Relaxed structures from a DFT study of an O vacancy near the interface of amorphous Al2O3 on β-Ga2O3(-201)

They can include metastable forms and reference structures, such as a clean host or a free molecule. Learned potentials proposed many of the starting structures, and made any amorphous part.

A reaction's end (Al48Ga60H2O161), relaxed in HSE06:
271
Lattice="10.5862 0 0 0.3246 10.5813 0 0 0 25.3893" pbc="T T T"
Al 0.463 9.935 0.023
Ga 5.97 8.686 0.116
Ga 3.674 6.661 0.212
Ga 9.875 2.257 0.346
Ga 7.837 0.147 0.421
Ga 1.685 4.239 0.429
O 3.374 4.857 0.808
O 5.446 6.946 0.771
O 7.608 9.079 1.022
O 0.987 2.671 1.069
O 0.397 5.516 1.064
O 4.763 9.953 1.101
O 9.596 0.47 1.17
O 3.883 1.907 1.232
O 6.206 4.015 1.152
O 8.391 6.135 1.164
O 6.653 1.435 1.256
O 2.614 7.693 1.288
O 10.491 8.496 1.312
O 1.849 10.427 1.312
O 8.818 3.388 1.412
Ga 6.454 5.892 2.01
Ga 4.34 3.766 2.072
Ga 2.077 1.604 2.221
Ga 1.041 7.193 2.244
Ga 8.692 8.031 2.181
Ga 3.216 9.279 2.16
Ga 5.069 0.796 2.41
Ga 7.271 2.905 2.473
Ga 9.379 4.951 2.475
Ga 10.847 10.113 2.622
O 2.762 3.218 3.142
O 4.935 5.318 3.107
O 7.117 7.371 3.14
O 3.319 0.39 3.293
O 5.506 2.528 3.326
O 9.898 6.723 3.256
O 7.666 4.643 3.354
O 2.077 6.035 3.424
O 4.293 8.191 3.416
O 1.49 8.838 3.407
O 9.256 9.459 3.441
O 0.625 1.084 3.469
O 6.458 10.259 3.503
O 8.327 1.77 3.592
O 10.526 3.931 3.56
Ga 3.787 6.5 3.95
Ga 5.99 8.542 4.012
Ga 10.01 2.268 4.138
Ga 1.662 4.361 4.056
Ga 7.795 0.109 4.151
Ga 9.769 6.891 5.129
Ga 3.209 0.523 5.151
Ga 5.391 2.65 5.186
Ga 7.572 4.774 5.205
Ga 1.399 8.96 5.248
O 4.909 0.962 5.707
O 7.086 3.086 5.737
O 9.28 5.213 5.706
O 0.865 7.286 5.734
O 3.086 9.435 5.744
O 4.243 3.842 5.942
O 1.512 4.488 5.92
O 6.426 5.969 5.947
O 3.681 6.608 5.858
O 5.881 8.715 5.897
O 7.7 0.262 5.991
O 2.079 1.715 5.959
O 9.888 2.387 5.985
O 8.629 8.063 5.954
O 10.814 10.168 5.986
Ga 4.865 5.392 6.936
Ga 1.92 6.239 6.947
Ga 4.114 8.362 6.945
Ga 0.521 1.14 6.979
Ga 8.12 2.034 7.006
Ga 2.692 3.256 6.963
Ga 10.308 4.149 6.966
Ga 7.069 7.499 6.957
Ga 9.249 9.599 6.983
Ga 6.269 10.492 6.972
O 2.537 7.792 7.948
O 9.327 0.782 7.999
O 6.549 1.459 7.988
O 0.931 2.907 7.979
O 8.743 3.593 7.967
O 3.119 5.031 7.978
O 0.365 5.67 7.974
O 5.289 7.139 7.974
O 7.477 9.248 7.997
O 4.731 9.904 7.98
O 1.563 0.068 8.211
O 3.732 2.194 8.198
O 5.91 4.334 8.196
O 8.107 6.433 8.198
O 10.279 8.545 8.233
Ga 3.253 0.514 8.771
Ga 5.409 2.668 8.763
Ga 7.599 4.768 8.782
Ga 9.802 6.854 8.772
Ga 1.396 8.972 8.773
Ga 0.809 3.042 9.841
Ga 2.998 5.151 9.85
Ga 5.195 7.267 9.845
Ga 9.219 0.93 9.854
Ga 7.382 9.368 9.86
O 0.336 1.352 10.383
O 2.51 3.467 10.386
O 4.688 5.596 10.412
O 6.89 7.694 10.402
O 8.058 2.195 10.51
O 9.037 9.851 10.486
O 3.158 0.631 10.628
O 5.295 2.786 10.63
O 10.241 4.235 10.61
O 7.495 4.918 10.637
O 9.715 6.984 10.629
O 1.286 9.088 10.632
O 1.861 6.336 10.672
O 4.063 8.448 10.668
O 6.267 10.576 10.686
Ga 1.363 0.277 11.627
Ga 6.505 1.618 11.551
Ga 7.9 6.573 11.65
Ga 3.532 2.407 11.66
Ga 8.682 3.669 11.651
Ga 5.68 4.577 11.725
Ga 0.278 5.753 11.666
Ga 2.479 7.878 11.667
Ga 10.106 8.713 11.681
Ga 4.696 10 11.679
O 1.984 1.809 12.624
O 4.111 3.967 12.645
O 10.698 10.306 12.602
O 4.731 1.17 12.714
H 7.523 1.298 12.746
O 6.921 3.464 12.72
O 9.148 5.36 12.746
O 6.307 6.118 12.674
O 8.602 7.973 12.671
O 2.894 9.612 12.677
O 9.706 2.542 12.799
O 1.291 4.662 12.849
O 0.714 7.542 12.788
O 5.754 8.912 12.893
O 3.455 6.841 12.967
H 8.317 10.246 13.122
Ga 9.125 0.869 13.32
Ga 0.797 2.981 13.374
Ga 2.949 5.142 13.457
Ga 5.142 7.281 13.478
Ga 7.466 9.061 13.562
Al 2.787 9.723 14.443
Al 4.673 1.185 14.514
Al 6.889 3.378 14.507
Al 9.137 5.487 14.566
Al 0.551 7.639 14.602
O 6.328 1.718 14.933
O 4.44 10.136 14.949
O 1.285 0.235 15.141
O 8.547 3.868 15.058
O 10.766 5.972 15.108
O 9.053 0.966 15.166
O 0.728 2.895 15.204
O 5.662 4.502 15.215
O 2.15 8.234 15.168
O 2.869 5.027 15.263
O 8.001 6.662 15.299
O 5.33 7.352 15.33
O 7.245 9.42 15.343
O 3.535 2.289 15.361
O 9.966 8.747 15.408
Al 6.432 6.043 15.912
Al 1.849 1.704 15.995
Al 7.302 0.674 16.126
Al 4.054 3.884 16.105
Al 10.498 10.355 16.148
Al 9.633 2.732 16.194
Al 5.55 9.031 16.199
Al 1.358 5.155 16.445
Al 8.445 8.305 16.482
O 7.953 2.265 17.038
Al 2.322 8.313 16.972
O 5.623 0.137 17.052
O 0.085 1.367 17.106
O 10.487 4.164 17.177
O 1.489 6.783 17.346
O 3.934 9.045 17.269
O 8.704 10.209 17.255
O 2.656 4.184 17.433
O 6.92 5.239 17.393
O 6.733 8.061 17.383
O 1.022 9.46 17.446
O 2.582 1.032 17.541
O 5.088 3.509 17.673
O 9.294 7.184 17.72
Al 4.074 0.144 17.91
Al 6.968 3.396 18.076
Al 1.052 0.427 18.276
Al 8.187 5.937 18.369
Al 3.81 4.116 18.731
Al 0.318 7.404 18.698
Al 7.777 0.517 18.836
Al 10.21 4.096 18.907
O 8.459 4.246 18.968
Al 6.613 8.253 19.144
O 6.621 1.905 19.162
O 10.692 5.733 19.558
O 2.093 7.897 19.624
O 4.355 0.438 19.66
O 4.164 5.559 19.673
O 7.468 6.785 19.738
O 4.908 8.333 19.726
O 7.534 9.617 19.725
O 1.147 0.169 19.946
O 9.125 0.674 19.903
O 0.449 2.865 19.855
O 10.294 8.575 19.924
O 3.476 2.934 20
Al 3.595 7.17 20.129
Al 5.208 2.06 20.273
Al 1.925 3.058 20.814
Al 1.222 9.101 20.838
Al 4.401 9.711 20.794
Al 10.514 1.266 20.903
Al 9.053 9.592 20.874
O 5.801 3.711 20.97
Al 5.019 5.29 21.346
Al 0.313 5.804 21.306
Al 7.978 6.48 21.409
O 1.654 4.646 21.665
O 9.229 5.222 21.841
O 4.08 6.851 21.809
O 2.902 9.419 21.761
O 8.641 8.017 21.926
O 10.593 10.229 21.919
O 5.401 1.464 21.968
O 1.558 1.816 21.95
O 0.895 7.303 22.001
O 6.396 6.232 22.085
O 5.525 9.315 22.087
O 9.485 2.197 22.241
O 8.139 10.524 22.335
Al 6.152 0.058 22.748
Al 5.599 3.123 22.758
O 4.279 4.396 22.765
Al 5.473 7.64 22.825
Al 8.88 3.721 22.904
Al 9.259 0.635 23.217
Al 2.639 4.753 23.162
O 7.183 3.685 23.49
Al 3.096 9.402 23.55
Al 1.728 1.714 23.673
Al 0.969 7.362 23.73
Al 8.619 8.296 23.67
O 6.91 7.969 23.984
O 3.045 0.524 24.095
O 2.048 3.403 24.141
O 2.184 6.123 24.211
O 9.855 7.038 24.241
O 4.257 8.151 24.184
O 1.522 8.941 24.259
O 0.233 1.02 24.356
O 5.264 2.405 24.403
O 9.739 4.144 24.411
O 9.415 9.722 24.405
O 6.184 10.491 24.499
O 8.258 1.666 24.68
Al 4.48 0.962 25.141
Al 6.81 2.865 25.144
Al 9.579 5.655 25.297

A reaction's end (Al48Ga60O161), relaxed in HSE06:
269
Lattice="10.5862 0 0 0.3246 10.5813 0 0 0 25.3893" pbc="T T T"
Al 0.46 9.94 0.025
Ga 5.966 8.689 0.111
Ga 3.668 6.664 0.213
Ga 9.871 2.259 0.349
Ga 7.832 0.15 0.421
Ga 1.679 4.243 0.431
O 3.366 4.861 0.817
O 5.441 6.949 0.771
O 7.601 9.083 1.026
O 0.982 2.676 1.076
O 0.391 5.521 1.07
O 4.759 9.957 1.105
O 9.592 0.471 1.174
O 3.879 1.912 1.239
O 6.203 4.019 1.159
O 8.386 6.138 1.169
O 6.648 1.435 1.264
O 2.609 7.694 1.295
O 10.484 8.497 1.32
O 1.843 10.43 1.321
O 8.814 3.388 1.42
Ga 6.447 5.894 2.011
Ga 4.333 3.767 2.078
Ga 2.069 1.607 2.229
Ga 8.684 8.033 2.184
Ga 3.212 9.282 2.162
Ga 1.034 7.194 2.25
Ga 5.065 0.797 2.413
Ga 7.266 2.904 2.477
Ga 9.373 4.951 2.479
Ga 10.839 10.114 2.627
O 4.929 5.319 3.113
O 7.109 7.371 3.144
O 2.755 3.219 3.155
O 3.311 0.392 3.3
O 5.501 2.529 3.334
O 9.888 6.719 3.267
O 7.662 4.64 3.363
O 2.068 6.036 3.433
O 4.284 8.193 3.422
O 1.478 8.838 3.416
O 9.247 9.46 3.448
O 0.614 1.086 3.479
O 6.45 10.261 3.514
O 8.318 1.771 3.606
O 10.516 3.934 3.575
Ga 3.78 6.502 3.953
Ga 5.982 8.542 4.016
Ga 1.653 4.362 4.067
Ga 7.787 0.109 4.16
Ga 10.001 2.27 4.153
Ga 9.759 6.879 5.14
Ga 3.197 0.521 5.157
Ga 5.382 2.646 5.192
Ga 7.562 4.767 5.211
Ga 1.385 8.954 5.256
O 4.896 0.96 5.719
O 9.265 5.206 5.733
O 0.853 7.279 5.746
O 7.075 3.083 5.755
O 3.071 9.434 5.754
O 1.498 4.486 5.934
O 3.673 6.605 5.863
O 5.87 8.711 5.902
O 7.69 0.256 6.004
O 2.063 1.71 5.97
O 9.87 2.387 6.003
O 4.233 3.836 5.952
O 6.418 5.963 5.953
O 8.618 8.052 5.966
O 10.8 10.161 6.002
Ga 4.854 5.389 6.938
Ga 4.103 8.357 6.946
Ga 0.507 1.134 6.993
Ga 8.107 2.028 7.02
Ga 2.677 3.253 6.968
Ga 10.287 4.142 6.994
Ga 1.902 6.233 6.96
Ga 7.059 7.489 6.965
Ga 9.238 9.587 6.997
Ga 6.258 10.484 6.978
O 9.313 0.779 8.017
O 6.539 1.454 8.004
O 0.914 2.902 7.994
O 8.726 3.573 8.022
O 3.107 5.028 7.986
O 0.349 5.661 8.004
O 5.281 7.134 7.975
O 2.529 7.784 7.956
O 7.462 9.235 8.002
O 4.719 9.899 7.986
O 1.549 0.062 8.227
O 3.713 2.19 8.203
O 5.898 4.334 8.206
O 8.091 6.423 8.225
O 10.276 8.523 8.236
Ga 3.241 0.508 8.777
Ga 5.389 2.665 8.758
Ga 7.578 4.765 8.817
Ga 9.784 6.847 8.805
Ga 1.389 8.96 8.786
Ga 5.186 7.256 9.842
Ga 9.216 0.887 9.876
Ga 0.792 3.033 9.854
Ga 2.988 5.15 9.855
Ga 7.376 9.348 9.867
O 0.324 1.344 10.4
O 2.492 3.467 10.387
O 4.681 5.59 10.415
O 6.878 7.673 10.416
O 9.056 9.795 10.432
O 3.16 0.636 10.638
O 5.279 2.79 10.623
O 4.042 8.439 10.645
O 1.283 9.075 10.645
O 8.041 2.049 10.694
O 10.22 4.206 10.657
O 7.478 4.864 10.685
O 1.849 6.323 10.691
O 9.688 6.967 10.671
O 6.258 10.572 10.68
Ga 6.426 1.596 11.608
Ga 1.341 0.269 11.657
Ga 3.51 2.422 11.659
Ga 8.676 3.636 11.688
Ga 5.692 4.558 11.707
Ga 0.272 5.743 11.7
Ga 7.905 6.644 11.735
Ga 2.481 7.864 11.679
Ga 10.107 8.718 11.695
Ga 4.668 9.98 11.652
O 1.979 1.807 12.628
O 4.118 3.971 12.637
O 10.685 10.293 12.622
O 4.776 1.195 12.717
O 6.91 3.264 12.734
O 6.331 6.079 12.696
O 8.528 8.193 12.655
O 2.892 9.611 12.677
O 9.644 2.485 12.848
O 9.122 5.402 12.781
O 0.705 7.521 12.799
O 5.777 8.98 12.848
O 1.288 4.636 12.865
O 3.509 6.852 12.957
Ga 8.985 0.777 13.298
Ga 0.756 2.946 13.385
Ga 7.499 9.572 13.36
Ga 2.959 5.157 13.455
Ga 5.218 7.336 13.458
Al 2.8 9.725 14.447
Al 4.685 1.202 14.531
Al 6.901 3.367 14.543
Al 9.151 5.493 14.606
Al 0.569 7.64 14.613
O 4.456 10.149 14.93
O 6.335 1.725 14.954
O 1.309 0.239 15.148
O 8.553 3.873 15.063
O 0.199 5.973 15.118
O 9.083 0.979 15.178
O 0.738 2.898 15.212
O 5.679 4.512 15.207
O 2.171 8.232 15.163
O 7.281 9.502 15.247
O 2.885 5.04 15.261
O 8.026 6.668 15.319
O 5.358 7.378 15.305
O 3.544 2.302 15.361
O 9.996 8.755 15.402
Al 6.443 6.066 15.906
Al 1.86 1.71 16.005
Al 7.333 0.661 16.113
Al 4.065 3.897 16.103
Al 5.589 9.061 16.149
Al 10.513 10.363 16.148
Al 9.646 2.714 16.192
Al 1.369 5.157 16.447
Al 8.46 8.304 16.414
O 5.64 0.139 17.043
O 7.967 2.268 17.045
Al 2.346 8.313 16.969
O 0.112 1.369 17.116
O 10.494 4.167 17.175
O 3.957 9.048 17.247
O 8.724 10.209 17.249
O 1.508 6.786 17.345
O 6.759 8.092 17.335
O 2.665 4.183 17.429
O 6.922 5.256 17.388
O 1.043 9.456 17.448
O 2.606 1.031 17.543
O 5.098 3.52 17.667
O 9.309 7.196 17.7
Al 4.095 0.135 17.904
Al 6.977 3.406 18.077
Al 1.077 0.422 18.276
Al 8.202 5.952 18.35
Al 3.817 4.118 18.728
Al 0.322 7.422 18.682
Al 7.789 0.531 18.82
Al 10.214 4.107 18.904
O 8.463 4.262 18.963
Al 6.629 8.272 19.106
O 6.627 1.916 19.161
O 10.698 5.746 19.551
O 2.108 7.911 19.622
O 4.368 0.44 19.656
O 4.17 5.562 19.669
O 7.478 6.806 19.716
O 4.925 8.339 19.709
O 7.541 9.631 19.711
O 1.154 0.179 19.949
O 9.128 0.685 19.902
O 0.45 2.878 19.859
O 10.303 8.585 19.919
O 3.48 2.939 19.999
Al 3.609 7.178 20.117
Al 5.215 2.063 20.273
Al 1.929 3.067 20.814
Al 1.23 9.109 20.835
Al 4.411 9.712 20.787
Al 10.516 1.276 20.901
Al 9.057 9.603 20.864
O 5.803 3.716 20.973
Al 5.024 5.297 21.342
Al 0.318 5.816 21.299
Al 7.982 6.493 21.389
O 1.658 4.656 21.665
O 9.232 5.233 21.835
O 4.089 6.862 21.801
O 2.911 9.428 21.76
O 8.645 8.026 21.917
O 10.597 10.239 21.918
O 5.403 1.471 21.97
O 1.56 1.827 21.952
O 0.899 7.312 22
O 6.404 6.24 22.072
O 5.532 9.32 22.083
O 9.486 2.207 22.245
O 8.141 10.53 22.336
Al 6.154 0.065 22.748
Al 5.6 3.131 22.759
O 4.282 4.408 22.767
Al 5.479 7.646 22.818
Al 8.881 3.734 22.902
Al 9.261 0.641 23.214
Al 2.64 4.76 23.163
O 7.183 3.692 23.492
Al 3.099 9.409 23.549
Al 1.727 1.721 23.673
Al 0.97 7.37 23.729
Al 8.621 8.304 23.66
O 6.913 7.973 23.982
O 3.043 0.532 24.099
O 2.047 3.41 24.144
O 2.187 6.131 24.213
O 9.857 7.047 24.241
O 4.261 8.159 24.183
O 1.524 8.948 24.262
O 0.232 1.027 24.361
O 5.263 2.414 24.406
O 9.735 4.153 24.415
O 9.415 9.728 24.406
O 6.182 10.497 24.501
O 8.255 1.672 24.687
Al 4.479 0.97 25.143
Al 6.81 2.873 25.145
Al 9.576 5.665 25.299
